Relaxed structures from a DFT study of SiH3(NMe2) adsorbed on bare In0.5Ga0.5As(110)

They can include metastable forms and reference structures, such as a clean host or a free molecule. Learned potentials proposed many of the starting structures, and made any amorphous part.

A slab (As30C2Ga15H9In15NSi), relaxed in r2SCAN+rVV10 with the first 24 atoms held:
73
Lattice="10.1604 0 0 -0.0606 14.3474 0 0 0 30" pbc="T T F"
As 9.29 2.441 5
As 2.495 7.223 5.001
As 5.863 12.005 5.002
As 2.868 0.101 5.187
As 6.235 4.884 5.186
As 9.6 9.665 5.185
In 0.324 0.246 5.726
In 3.692 5.027 5.726
In 7.057 9.808 5.729
Ga 7.025 2.679 5.833
Ga 0.23 7.46 5.834
Ga 3.598 12.243 5.835
As 5.894 1.146 7.337
In 0.028 3.471 7.277
As 9.26 5.927 7.338
In 3.393 8.253 7.279
As 2.467 10.711 7.339
In 6.761 13.036 7.279
Ga 3.418 1.101 7.382
Ga 6.785 5.884 7.382
Ga -0.008 10.668 7.379
As 2.648 3.445 7.492
As 6.013 8.226 7.495
As 9.381 13.01 7.493
As 5.929 4.754 9.428
As 9.287 9.572 9.44
As 2.495 14.325 9.434
As 9.475 2.249 9.517
In 6.853 2.295 9.489
Ga 3.447 4.688 9.478
In 0.05 7.119 9.465
As 2.672 7.051 9.527
Ga 6.805 9.482 9.477
As 6.049 11.846 9.545
In 3.421 11.873 9.489
Ga 0.009 14.23 9.525
As 5.883 8.286 11.447
Ga 0.084 3.453 11.539
As 2.545 3.515 11.459
As 6.083 1.02 11.648
As 9.435 5.785 11.572
Ga 3.421 8.233 11.582
As 2.619 10.574 11.627
Ga 6.831 13.024 11.603
As 9.296 13.129 11.584
In 3.45 1.059 11.677
In 6.813 5.842 11.676
In -0.007 10.646 11.709
Ga 7.152 2.633 13.119
Ga 0.329 7.325 13.096
Ga 3.67 12.161 13.122
In 3.666 5.035 13.225
In 7.02 9.777 13.216
In 0.245 0.252 13.507
As 9.496 2.696 13.734
As 2.661 7.37 13.774
As 6.008 12.111 13.761
As 9.482 9.35 13.94
As 2.757 14.236 13.945
As 6.135 4.667 13.959
H 8.773 12.111 14.853
H 7.56 14.206 15.101
H 0.31 11.991 15.35
C 9.497 12.404 15.615
N 9.572 13.879 15.675
C 8.289 0.1 15.931
H 8.357 1.185 16.029
H 9.173 11.973 16.571
H 0.922 1.512 16.659
H 7.799 14.028 16.847
Si 0.621 0.089 16.919
H 1.76 13.58 16.874
H 10.036 14.286 18.23

A slab (As30C2Ga15H9In15NSi), relaxed in r2SCAN+rVV10 with the first 24 atoms held:
73
Lattice="10.1604 0 0 -0.0606 14.3474 0 0 0 30" pbc="T T F"
As 9.29 2.441 5
As 2.495 7.223 5.001
As 5.863 12.005 5.002
As 2.868 0.101 5.187
As 6.235 4.884 5.186
As 9.6 9.665 5.185
In 0.324 0.246 5.726
In 3.692 5.027 5.726
In 7.057 9.808 5.729
Ga 7.025 2.679 5.833
Ga 0.23 7.46 5.834
Ga 3.598 12.243 5.835
As 5.894 1.146 7.337
In 0.028 3.471 7.277
As 9.26 5.927 7.338
In 3.393 8.253 7.279
As 2.467 10.711 7.339
In 6.761 13.036 7.279
Ga 3.418 1.101 7.382
Ga 6.785 5.884 7.382
Ga -0.008 10.668 7.379
As 2.648 3.445 7.492
As 6.013 8.226 7.495
As 9.381 13.01 7.493
As 5.935 4.736 9.415
As 9.28 9.556 9.428
As 2.567 -0.001 9.456
In 6.832 2.267 9.545
As 9.463 2.27 9.528
Ga 3.459 4.677 9.481
As 2.674 7.035 9.52
In 0.05 7.103 9.474
Ga 6.796 9.493 9.475
In 3.41 11.887 9.475
As 6.03 11.859 9.541
Ga 0.014 14.258 9.487
As 5.892 8.282 11.431
Ga 0.103 3.476 11.548
As 2.568 3.517 11.475
As 9.222 13.08 11.466
In 6.816 5.832 11.644
As 9.442 5.808 11.612
Ga 3.43 8.22 11.564
As 2.608 10.546 11.582
Ga 6.753 13.052 11.612
In 3.492 1.058 11.722
In -0.011 10.632 11.687
As 6.125 1.078 11.781
Ga 0.331 7.382 13.123
Ga 3.65 12.097 13.1
In 0.277 0.28 13.173
In 3.676 5.058 13.24
In 7.023 9.758 13.213
Ga 7.163 2.56 13.534
As 9.61 2.664 13.748
As 2.672 7.398 13.772
As 5.982 12.073 13.761
As 6.157 4.771 13.948
As 2.634 14.128 13.927
As 9.489 9.427 13.963
H 5.29 0.387 14.779
H 7.587 14.223 14.922
H 4.694 2.015 15.152
C 5.364 1.219 15.477
N 6.762 1.712 15.493
C 7.671 0.569 15.766
H 8.689 0.932 15.915
H 5.054 0.862 16.466
H 8.201 3.706 16.548
H 7.344 0.029 16.659
Si 6.962 2.945 16.79
H 5.75 3.781 16.844
H 7.075 2.153 18.043

A slab (As30C2Ga15H9In15NSi), relaxed in r2SCAN+rVV10 with the first 24 atoms held:
73
Lattice="10.1604 0 0 -0.0606 14.3474 0 0 0 30" pbc="T T F"
As 9.29 2.441 5
As 2.495 7.223 5.001
As 5.863 12.005 5.002
As 2.868 0.101 5.187
As 6.235 4.884 5.186
As 9.6 9.665 5.185
In 0.324 0.246 5.726
In 3.692 5.027 5.726
In 7.057 9.808 5.729
Ga 7.025 2.679 5.833
Ga 0.23 7.46 5.834
Ga 3.598 12.243 5.835
As 5.894 1.146 7.337
In 0.028 3.471 7.277
As 9.26 5.927 7.338
In 3.393 8.253 7.279
As 2.467 10.711 7.339
In 6.761 13.036 7.279
Ga 3.418 1.101 7.382
Ga 6.785 5.884 7.382
Ga -0.008 10.668 7.379
As 2.648 3.445 7.492
As 6.013 8.226 7.495
As 9.381 13.01 7.493
As 5.929 4.764 9.437
As 9.293 9.551 9.434
As 2.502 14.336 9.443
In 6.846 2.304 9.489
As 9.471 2.273 9.531
Ga 3.445 4.685 9.486
In 0.052 7.095 9.483
As 2.678 7.051 9.535
Ga 6.809 9.474 9.483
As 6.041 11.837 9.532
In 3.416 11.877 9.486
Ga 0.018 14.257 9.485
As 2.54 3.515 11.478
As 5.902 8.299 11.472
As 9.276 13.097 11.47
As 6.068 1.018 11.639
Ga 0.075 3.456 11.584
As 9.444 5.805 11.629
Ga 3.437 8.24 11.588
As 2.638 10.582 11.63
Ga 6.815 13.026 11.578
In 3.437 1.053 11.714
In 6.818 5.845 11.69
In 0.012 10.64 11.686
Ga 7.14 2.597 13.141
Ga 0.337 7.388 13.135
Ga 3.687 12.165 13.139
In 3.671 5.04 13.238
In 7.044 9.809 13.235
In 0.242 0.196 13.345
As 9.487 2.61 13.764
As 2.681 7.386 13.784
As 6.039 12.147 13.758
As 6.141 4.651 13.966
As 9.511 9.443 13.969
As 2.703 14.207 13.983
H 9.197 13.644 14.926
H 6.136 1.412 15.44
H 5.937 14.086 15.991
C 6.324 0.735 16.29
Si 8.698 13.775 16.377
H 8.026 2.816 16.46
H 8.023 12.478 16.604
N 7.719 0.733 16.681
H 5.695 1.08 17.119
C 8.172 2.015 17.195
H 9.934 13.96 17.168
H 9.232 1.978 17.444
H 7.611 2.276 18.099
